Relaxed structures from a DFT study of the reaction SiF4* → SiF3* + F* on Ir(211) precovered with 16.4 Si per nm²

They can include metastable forms and reference structures, such as a clean host or a free molecule. Learned potentials proposed many of the starting structures, and made any amorphous part.

A slab (Ir72Si18), relaxed in rev-vdW-DF2 with the first 36 atoms held:
90
Lattice="10.5678 0 0 -2.1136 10.3543 0 0 0 30" pbc="T T F"
Ir 9.511 0.863 6
Ir 7.397 2.589 6
Ir 5.284 4.314 6
Ir 3.17 6.04 6
Ir 1.057 7.766 6
Ir -1.057 9.492 6
Ir 3.523 0 6.788
Ir 1.409 1.726 6.788
Ir -0.705 3.451 6.788
Ir 7.75 5.177 6.788
Ir 5.636 6.903 6.788
Ir 3.523 8.629 6.788
Ir 5.988 0.863 7.575
Ir 3.875 2.589 7.575
Ir 1.761 4.314 7.575
Ir -0.352 6.04 7.575
Ir 8.102 7.766 7.575
Ir 5.988 9.492 7.575
Ir 0 0 8.363
Ir 8.454 1.726 8.363
Ir 6.341 3.451 8.363
Ir 4.227 5.177 8.363
Ir 2.114 6.903 8.363
Ir 0 8.629 8.363
Ir 2.466 0.863 9.151
Ir 0.352 2.589 9.151
Ir 8.806 4.314 9.151
Ir 6.693 6.04 9.151
Ir 4.579 7.766 9.151
Ir 2.466 9.492 9.151
Ir 7.045 0 9.938
Ir 4.932 1.726 9.938
Ir 2.818 3.451 9.938
Ir 0.705 5.177 9.938
Ir -1.409 6.903 9.938
Ir 7.045 8.629 9.938
Ir 9.506 0.849 10.662
Ir 7.399 2.577 10.663
Ir 5.277 4.312 10.656
Ir 3.167 6.032 10.651
Ir 1.047 7.76 10.672
Ir -1.065 9.48 10.66
Ir 1.427 1.709 11.499
Ir -0.707 3.461 11.502
Ir 7.751 5.175 11.501
Ir 5.636 6.9 11.521
Ir 3.532 8.629 11.515
Ir 1.397 10.345 11.523
Ir 1.779 4.315 12.247
Ir 5.987 0.85 12.261
Ir 3.87 2.583 12.28
Ir -0.359 6.034 12.292
Ir 8.11 7.756 12.289
Ir 5.972 9.49 12.284
Ir 10.562 0.014 13.032
Ir 8.457 1.738 13.029
Ir 6.346 3.462 13.014
Ir 4.255 5.207 13.049
Ir 2.143 6.899 12.995
Ir -0.018 8.637 13.051
Ir 0.338 2.601 13.834
Ir 6.673 6.011 14.012
Ir 4.558 7.736 14.036
Ir 2.391 9.387 14.021
Ir 8.781 4.313 14.107
Ir 2.353 0.8 14.203
Ir 7.03 8.632 14.589
Ir 4.97 1.647 14.656
Ir 0.793 5.244 14.734
Ir 2.874 3.447 14.768
Ir -1.361 7.053 14.932
Si 7.277 2.533 15.037
Si 5.144 4.08 15.05
Ir 7.311 0.203 15.103
Si 9.663 1.02 15.113
Si 3.098 5.839 15.118
Si 1.013 7.619 15.073
Si -1.274 9.536 15.184
Si 3.671 9.02 16.043
Si 1.529 10.3 16.148
Si 0.549 3.174 16.151
Si 7.212 4.617 16.158
Si 6.793 7.055 16.323
Si -0.931 5.02 16.391
Si 2.55 2.001 16.598
Si 4.4 6.95 16.703
Si 6.899 9.83 16.827
Si 5.776 1.041 16.961
Si -0.11 8.561 17.001
Si 8.858 6.885 17.589
